Relaxed surfaces of Al11Se16 (P-4m2)

Miller indices refer to the conventional cell with roughly a = 7.4 Å, c = 10.5 Å. A slab's termination, or an adsorbate's site, needn't be the most stable one. Unless it was free, the lattice is the bulk crystal's, which may come from another functional.

A (001) slab (11 Al and 16 Se atoms), relaxed in r2SCAN:
27
Lattice="7.4678 0 0 0 7.4678 0 0 0 21.9651" pbc="T T F"
Se 1.674 0 6.809
Se 5.793 0 6.809
Se 1.725 3.734 7.024
Se 5.743 3.734 7.024
Al 0 1.888 7.282
Al 0 5.58 7.282
Al 3.734 0 8.114
Al 1.959 3.734 9.469
Al 5.509 3.734 9.469
Se 0 2.019 9.729
Se 3.734 1.954 9.708
Se 0 5.448 9.729
Se 3.734 5.514 9.708
Al 0 0 10.983
Se 2.019 0 12.236
Se 5.448 0 12.236
Se 1.954 3.734 12.257
Se 5.514 3.734 12.257
Al 3.734 1.959 12.496
Al 3.734 5.509 12.496
Al 0 3.734 13.851
Al 1.888 0 14.683
Al 5.58 0 14.683
Se 3.734 1.725 14.941
Se 3.734 5.743 14.941
Se 0 1.674 15.156
Se 0 5.793 15.156

A (111) slab (33 Al and 48 Se atoms), relaxed in r2SCAN:
81
Lattice="10.561 0 0 5.2805 11.7882 0 0 0 27.0668" pbc="T T F"
Se 1.774 0.425 6.734
Se 3.745 6.567 6.72
Se 6.296 0.714 7.066
Se 9.66 6.527 7.098
Al 3.892 0.738 7.634
Al 12.121 6.655 7.575
Se 6.745 8.757 7.905
Se 9.082 2.92 8.248
Se 4.076 3.085 8.175
Se 11.724 8.89 8.403
Al 6.576 2.736 8.523
Al 9.174 8.61 8.507
Al 5.161 7.061 8.563
Al 6.623 11.121 8.828
Al 9.262 5.174 9.186
Se 6.689 5.209 9.29
Al 11.949 11.286 9.26
Se 9.175 10.949 9.466
Se 14.589 11.198 9.477
Se 11.816 5.318 9.576
Al 2.71 3.425 10.07
Se 1.281 1.565 10.548
Al 9.244 1.726 10.454
Se 9.31 7.461 10.649
Se 3.893 7.636 10.607
Se 6.692 1.729 10.72
Al 11.871 7.773 10.71
Se 9.208 4.038 11.641
Se 6.527 10.056 11.646
Al 6.668 4.118 11.692
Se 11.979 9.959 11.812
Al 14.501 9.96 11.782
Se 4.098 4.16 11.914
Al 7.891 8.302 12.457
Se 9.401 0.526 12.823
Al 1.511 0.466 12.914
Al 3.991 6.565 12.946
Se 6.555 6.336 12.957
Se 11.982 6.566 12.972
Se 3.976 0.607 13.069
Al 10.572 4.692 13.533
Se 3.976 8.777 13.997
Se 1.421 2.818 14.095
Al 3.991 2.819 14.121
Se 6.555 3.048 14.11
Se 9.401 8.858 14.244
Al 12.072 8.918 14.153
Al 7.891 1.083 14.609
Se 4.098 5.224 15.153
Se 6.699 11.213 15.255
Al 9.221 11.213 15.284
Al 6.668 5.266 15.375
Se 9.208 5.346 15.426
Se 11.808 11.116 15.421
Se 6.692 7.655 16.347
Al 1.31 1.612 16.357
Se 9.31 1.923 16.417
Se 3.893 1.748 16.46
Se 11.842 7.819 16.519
Al 9.244 7.658 16.613
Al 2.71 5.959 16.996
Se 11.816 4.066 17.491
Se 9.308 9.975 17.59
Se 14.455 10.224 17.601
Se 6.689 4.176 17.777
Al 6.669 9.886 17.807
Al 9.262 4.211 17.881
Al 11.903 10.051 18.239
Al 5.161 2.324 18.504
Al 6.576 6.648 18.544
Al 9.174 0.774 18.559
Se 1.163 0.494 18.664
Se 9.082 6.464 18.819
Se 4.076 6.299 18.892
Se 6.745 0.627 19.162
Al 3.892 8.646 19.433
Al 1.56 2.729 19.492
Se 9.66 2.857 19.968
Se 6.296 8.67 20.001
Se 3.745 2.817 20.347
Se 12.335 8.96 20.333

A (211) slab (44 Al and 64 Se atoms), relaxed in r2SCAN with the first 38 atoms held:
108
Lattice="12.9169 0 0 -4.2821 14.2926 0 0 0 27.3566" pbc="T T F"
Al 4.317 12.999 11.393
Se 5.317 1.588 11.644
Se 3.155 8.772 11.676
Se 11.754 1.73 11.847
Se 4.218 5.198 11.794
Se 2.07 12.304 11.819
Se 10.784 5.086 11.863
Se 9.635 8.888 11.895
Se 8.594 12.212 11.875
Al -2.048 11.177 12.509
Al 0.087 3.845 12.623
Se 2.123 2.677 13.339
Se 1.112 6.106 13.313
Se 0.024 9.842 13.327
Se 6.605 9.82 13.341
Se 8.741 2.627 13.369
Se -1.012 13.263 13.355
Se 7.588 6.175 13.45
Se 5.429 13.354 13.479
Al 6.406 1.983 13.764
Al 4.353 9.076 13.797
Al 3.23 4.785 14.029
Al 9.59 4.934 14.14
Al 0.99 12.085 14.147
Al 10.85 1.253 14.211
Al 8.506 8.333 14.252
Al 7.547 12.116 14.331
Al 0 7.804 14.576
Se 9.635 10.685 14.828
Se 11.754 3.577 14.86
Se 12.817 0.002 14.978
Se 10.669 7.108 15.002
Se 3.155 10.827 15.03
Se 2.184 14.183 15.046
Se 5.317 3.693 15.079
Se 4.276 7.017 15.058
Al 6.552 5.981 15.693
Al 4.404 12.942 15.807
Se 0.379 6.115 6.621
Se 4.595 13.053 6.934
Se 5.3 9.553 7.049
Se 6.901 6.004 7.121
Se 7.8 2.319 7.153
Al 1.242 7.771 8.036
Al 7.06 8.286 8.03
Al 9.618 0.796 8.056
Al 6.367 11.646 8.053
Al 8.575 4.467 8.192
Se 8.481 10.236 8.447
Se 7.543 13.912 8.43
Se 10.737 3.192 8.543
Al -0.663 5.122 8.476
Se 10.175 6.545 8.49
Se 2.151 10.248 8.604
Se 1.036 14.093 8.632
Se 4.356 3.363 8.697
Se 3.383 6.874 8.74
Al 2.977 12.687 8.806
Al 6.34 2 9.21
Al 5.552 5.424 9.21
Al 4.301 9.089 9.34
Se 2.259 0.775 10.04
Se 0.976 4.415 10.237
Se 8.592 0.82 10.263
Se 7.497 4.147 10.317
Se 6.344 7.81 10.27
Se 0.139 7.888 10.257
Se 5.484 11.184 10.289
Se -0.994 11.378 10.27
Al 0.073 0.004 10.543
Al 10.754 7.165 10.664
Al 7.651 10.023 10.829
Al 1.064 10.179 10.917
Al 9.701 2.974 10.993
Al 2.255 6.45 11.03
Al -0.143 13.631 10.956
Al 3.265 2.939 11.056
Al 7.698 2.418 16.383
Se 9.679 0.882 16.471
Se 8.616 4.695 16.527
Se 3.501 1.1 16.647
Se 2.121 4.547 16.562
Se 7.596 8.047 16.596
Se 1.19 8.17 16.591
Se 0.071 11.782 16.603
Se 6.474 11.828 16.595
Al -2.233 11.142 17.038
Al -0.138 3.979 17.084
Al 7.662 13.97 17.139
Al 9.737 6.998 17.233
Al 1.275 14.191 17.315
Al 3.209 6.595 17.529
Al 2.142 10.479 17.459
Se 3.093 12.654 18.049
Al 4.361 3.006 18.082
Se 5.215 5.36 18.085
Se 4.179 8.999 18.185
Se -0.284 1.857 18.305
Se 6.543 1.862 18.442
Se -1.378 5.708 18.413
Se -2.278 9.035 18.355
Se -3.295 12.917 18.394
Al 1.989 0.983 18.481
Al -0.081 7.836 18.638
Se 0.849 10.017 19.723
Se 1.836 6.424 19.754
Al 2.624 8.57 19.804
Se 3.112 2.335 20.018
